Relaxed structures: Co(0001) on LaAlO3(10−14) (rhombohedral perovskite structure)

The metal film is strained to fit the substrate, and the learned potential PET-MAD placed it. DFT then relaxed the substrate's upper half and the film's two nearest planes, with the rest of the film rigid.

The strained film alone (88 Co atoms), relaxed in r2SCAN+rVV10:
88
Lattice="-9.2664 0 0 0.0111 -13.1086 0 0 0 28.5289" pbc="T T F"
Co -6.761 -12.639 17.417
Co -4.234 -12.04 17.416
Co -1.703 -11.442 17.416
Co -8.443 -10.855 17.416
Co -5.923 -10.257 17.416
Co -3.386 -9.66 17.415
Co -0.862 -9.065 17.415
Co -7.612 -8.468 17.415
Co -5.072 -7.869 17.416
Co -2.542 -7.273 17.416
Co -0.033 -6.679 17.414
Co -6.763 -6.084 17.417
Co -4.235 -5.49 17.418
Co -1.712 -4.894 17.417
Co -8.452 -4.298 17.418
Co -5.918 -3.699 17.414
Co -3.4 -3.103 17.414
Co -0.868 -2.503 17.417
Co -7.612 -1.915 17.416
Co -5.078 -1.315 17.416
Co -2.551 -0.722 17.416
Co -0.028 -0.126 17.413
Co -5.346 -12.953 19.306
Co -2.819 -12.356 19.307
Co -0.292 -11.761 19.31
Co -7.029 -11.164 19.309
Co -4.505 -10.566 19.306
Co -1.979 -9.974 19.307
Co -8.718 -9.379 19.309
Co -6.191 -8.779 19.303
Co -3.664 -8.185 19.307
Co -1.136 -7.59 19.312
Co -7.879 -6.993 19.307
Co -5.349 -6.399 19.308
Co -2.827 -5.802 19.307
Co -0.299 -5.208 19.305
Co -7.036 -4.609 19.308
Co -4.509 -4.013 19.307
Co -1.985 -3.419 19.305
Co -8.722 -2.823 19.307
Co -6.196 -2.227 19.305
Co -3.669 -1.63 19.307
Co -1.144 -1.034 19.309
Co -7.883 -0.439 19.308
Co -6.751 -12.718 21.319
Co -4.224 -12.122 21.319
Co -1.698 -11.526 21.319
Co -8.437 -10.931 21.319
Co -5.911 -10.335 21.319
Co -3.384 -9.739 21.319
Co -0.857 -9.143 21.319
Co -7.597 -8.547 21.319
Co -5.07 -7.951 21.319
Co -2.544 -7.355 21.319
Co -0.017 -6.76 21.319
Co -6.757 -6.164 21.319
Co -4.23 -5.568 21.319
Co -1.703 -4.972 21.319
Co -8.443 -4.376 21.319
Co -5.916 -3.78 21.319
Co -3.39 -3.184 21.319
Co -0.863 -2.589 21.319
Co -7.603 -1.993 21.319
Co -5.076 -1.397 21.319
Co -2.549 -0.801 21.319
Co -0.022 -0.205 21.319
Co -2.82 -12.52 23.323
Co -0.293 -11.924 23.323
Co -7.033 -11.328 23.323
Co -4.506 -10.732 23.323
Co -1.98 -10.136 23.323
Co -8.72 -9.54 23.323
Co -6.193 -8.944 23.323
Co -3.666 -8.348 23.323
Co -1.139 -7.753 23.323
Co -7.879 -7.157 23.323
Co -5.352 -6.561 23.323
Co -2.826 -5.965 23.323
Co -0.299 -5.369 23.323
Co -7.039 -4.773 23.323
Co -4.512 -4.178 23.323
Co -1.985 -3.582 23.323
Co -8.725 -2.986 23.323
Co -6.198 -2.39 23.323
Co -3.672 -1.794 23.323
Co -1.145 -1.198 23.323
Co -7.885 -0.603 23.323
Co -5.358 -0.007 23.323

The substrate's slab alone (24 Al, 24 La and 72 O atoms), relaxed in r2SCAN+rVV10:
120
Lattice="-9.2664 0 0 0.0111 -13.1086 0 0 0 28.5289" pbc="T T F"
O -5.181 -12.281 5.5
O -0.94 -11.727 5.5
O -8.274 -7.912 5.5
O -4.033 -7.357 5.5
O -2.1 -3.542 5.5
O -7.125 -2.988 5.5
La -3.074 -12.022 6.442
La 0.005 -9.826 6.442
La -6.166 -7.653 6.442
La -3.088 -5.456 6.442
La -9.259 -3.283 6.442
La -6.18 -1.087 6.442
O -7.683 -12.048 6.476
O -4.646 -9.794 6.476
O -1.509 -7.679 6.476
O -7.738 -5.425 6.476
O -4.602 -3.309 6.476
O -1.564 -1.055 6.476
Al -0.106 -12.923 6.59
Al -6.032 -11.097 6.59
Al -3.198 -8.553 6.59
Al -9.124 -6.727 6.59
Al -6.291 -4.184 6.59
Al -2.95 -2.357 6.59
O -2.282 -9.931 7.612
O -7.026 -9.774 7.612
O -5.375 -5.561 7.612
O -0.852 -5.405 7.612
O -8.467 -1.192 7.612
O -3.945 -1.035 7.612
O -0.627 -12.089 8.087
O -5.419 -11.865 8.087
O -3.719 -7.72 8.087
O -8.512 -7.495 8.087
O -6.812 -3.35 8.087
O -2.338 -3.126 8.087
Al -4.604 -13.104 9.183
O -3.004 -12.094 9.175
La -7.697 -12.007 9.212
Al -1.524 -10.909 9.183
La -4.611 -9.821 9.212
O -0.041 -9.735 9.175
Al -7.697 -8.734 9.183
O -6.096 -7.725 9.175
La -1.523 -7.638 9.212
Al -4.617 -6.54 9.183
La -7.704 -5.452 9.212
O -3.133 -5.365 9.175
Al -1.523 -4.365 9.183
O -9.189 -3.355 9.175
La -4.616 -3.268 9.212
Al -7.709 -2.17 9.183
La -1.53 -1.082 9.212
O -6.226 -0.996 9.175
O -6.965 -9.94 10.459
O -2.418 -9.818 10.459
O -0.791 -5.57 10.459
O -5.511 -5.448 10.459
O -3.884 -1.201 10.459
O -8.604 -1.079 10.459
O -5.246 -12.002 10.608
O -0.699 -11.88 10.608
O -8.339 -7.633 10.608
O -3.792 -7.511 10.608
O -2.165 -3.263 10.608
O -6.884 -3.141 10.608
Al -9.235 -13.087 11.883
O -7.625 -12.086 11.891
La -3.054 -12.001 11.854
Al -6.141 -10.912 11.883
La -9.235 -9.814 11.854
O -4.662 -9.727 11.891
Al -3.061 -8.717 11.883
O -1.451 -7.716 11.891
La -6.147 -7.631 11.854
Al -9.233 -6.542 11.883
O -7.754 -5.357 11.891
La -3.061 -5.445 11.854
Al -6.153 -4.348 11.883
La -9.239 -3.262 11.854
O -4.544 -3.347 11.891
Al -3.059 -2.173 11.883
La -6.154 -1.075 11.854
O -1.58 -0.988 11.891
O -2.246 -9.957 12.978
O -7.038 -9.731 12.978
O -5.339 -5.587 12.978
O -0.865 -5.362 12.978
O -8.431 -1.217 12.978
O -3.957 -0.992 12.978
O -0.639 -12.048 13.454
O -5.384 -11.89 13.454
O -3.732 -7.678 13.454
O -8.476 -7.521 13.454
O -6.824 -3.308 13.454
O -2.303 -3.151 13.454
Al -1.635 -10.726 14.474
Al -7.56 -8.899 14.474
Al -4.727 -6.356 14.474
Al -1.387 -4.53 14.474
Al -7.82 -1.987 14.474
Al -4.479 -0.16 14.474
La -7.671 -11.997 14.623
O -3.021 -12.027 14.587
O -9.249 -9.774 14.587
La -4.593 -9.8 14.624
O -6.113 -7.658 14.587
La -1.497 -7.628 14.623
La -7.685 -5.431 14.624
O -3.075 -5.404 14.587
O -9.206 -3.288 14.587
La -4.59 -3.258 14.623
La -1.511 -1.061 14.624
O -6.168 -1.034 14.587
O -6.726 -10.095 15.565
O -2.485 -9.542 15.565
O -0.552 -5.725 15.565
O -5.577 -5.172 15.565
O -3.645 -1.356 15.565
O -8.67 -0.802 15.565

The strained film alone (88 Co atoms), relaxed in r2SCAN+rVV10:
88
Lattice="-9.2664 0 0 0.0111 -13.1086 0 0 0 28.5289" pbc="T T F"
Co -6.809 -12.581 17.847
Co -4.282 -11.985 17.847
Co -1.756 -11.39 17.847
Co -8.495 -10.794 17.847
Co -5.969 -10.198 17.847
Co -3.442 -9.602 17.847
Co -0.915 -9.006 17.847
Co -7.655 -8.41 17.847
Co -5.128 -7.814 17.847
Co -2.602 -7.219 17.847
Co -0.075 -6.623 17.847
Co -6.815 -6.027 17.847
Co -4.288 -5.431 17.847
Co -1.761 -4.835 17.847
Co -8.501 -4.239 17.847
Co -5.974 -3.644 17.847
Co -3.447 -3.048 17.847
Co -0.921 -2.452 17.847
Co -7.661 -1.856 17.847
Co -5.134 -1.26 17.847
Co -2.607 -0.664 17.847
Co -0.08 -0.069 17.847
Co -5.394 -12.903 19.742
Co -2.867 -12.307 19.742
Co -0.341 -11.712 19.742
Co -7.08 -11.116 19.742
Co -4.554 -10.52 19.742
Co -2.027 -9.924 19.742
Co -8.767 -9.328 19.742
Co -6.24 -8.732 19.742
Co -3.713 -8.137 19.742
Co -1.186 -7.541 19.742
Co -7.926 -6.945 19.742
Co -5.399 -6.349 19.742
Co -2.873 -5.753 19.742
Co -0.346 -5.157 19.742
Co -7.086 -4.562 19.742
Co -4.559 -3.966 19.742
Co -2.032 -3.37 19.742
Co -8.772 -2.774 19.742
Co -6.246 -2.178 19.742
Co -3.719 -1.582 19.742
Co -1.192 -0.986 19.742
Co -7.932 -0.391 19.742
Co -6.815 -12.577 21.744
Co -4.288 -11.981 21.744
Co -1.761 -11.385 21.744
Co -8.501 -10.789 21.744
Co -5.974 -10.194 21.744
Co -3.448 -9.598 21.744
Co -0.921 -9.002 21.744
Co -7.661 -8.406 21.744
Co -5.134 -7.81 21.744
Co -2.607 -7.214 21.744
Co -0.081 -6.618 21.744
Co -6.82 -6.023 21.744
Co -4.294 -5.427 21.744
Co -1.767 -4.831 21.744
Co -8.507 -4.235 21.744
Co -5.98 -3.639 21.744
Co -3.453 -3.043 21.744
Co -0.927 -2.447 21.744
Co -7.666 -1.852 21.744
Co -5.14 -1.256 21.744
Co -2.613 -0.66 21.744
Co -0.086 -0.064 21.744
Co -5.411 -12.974 23.747
Co -2.884 -12.378 23.747
Co -0.357 -11.782 23.747
Co -7.097 -11.187 23.747
Co -4.57 -10.591 23.747
Co -2.043 -9.995 23.747
Co -8.783 -9.399 23.747
Co -6.256 -8.803 23.747
Co -3.73 -8.207 23.747
Co -1.203 -7.611 23.747
Co -7.943 -7.016 23.747
Co -5.416 -6.42 23.747
Co -2.889 -5.824 23.747
Co -0.363 -5.228 23.747
Co -7.102 -4.632 23.747
Co -4.576 -4.036 23.747
Co -2.049 -3.441 23.747
Co -8.789 -2.845 23.747
Co -6.262 -2.249 23.747
Co -3.735 -1.653 23.747
Co -1.209 -1.057 23.747
Co -7.948 -0.461 23.747
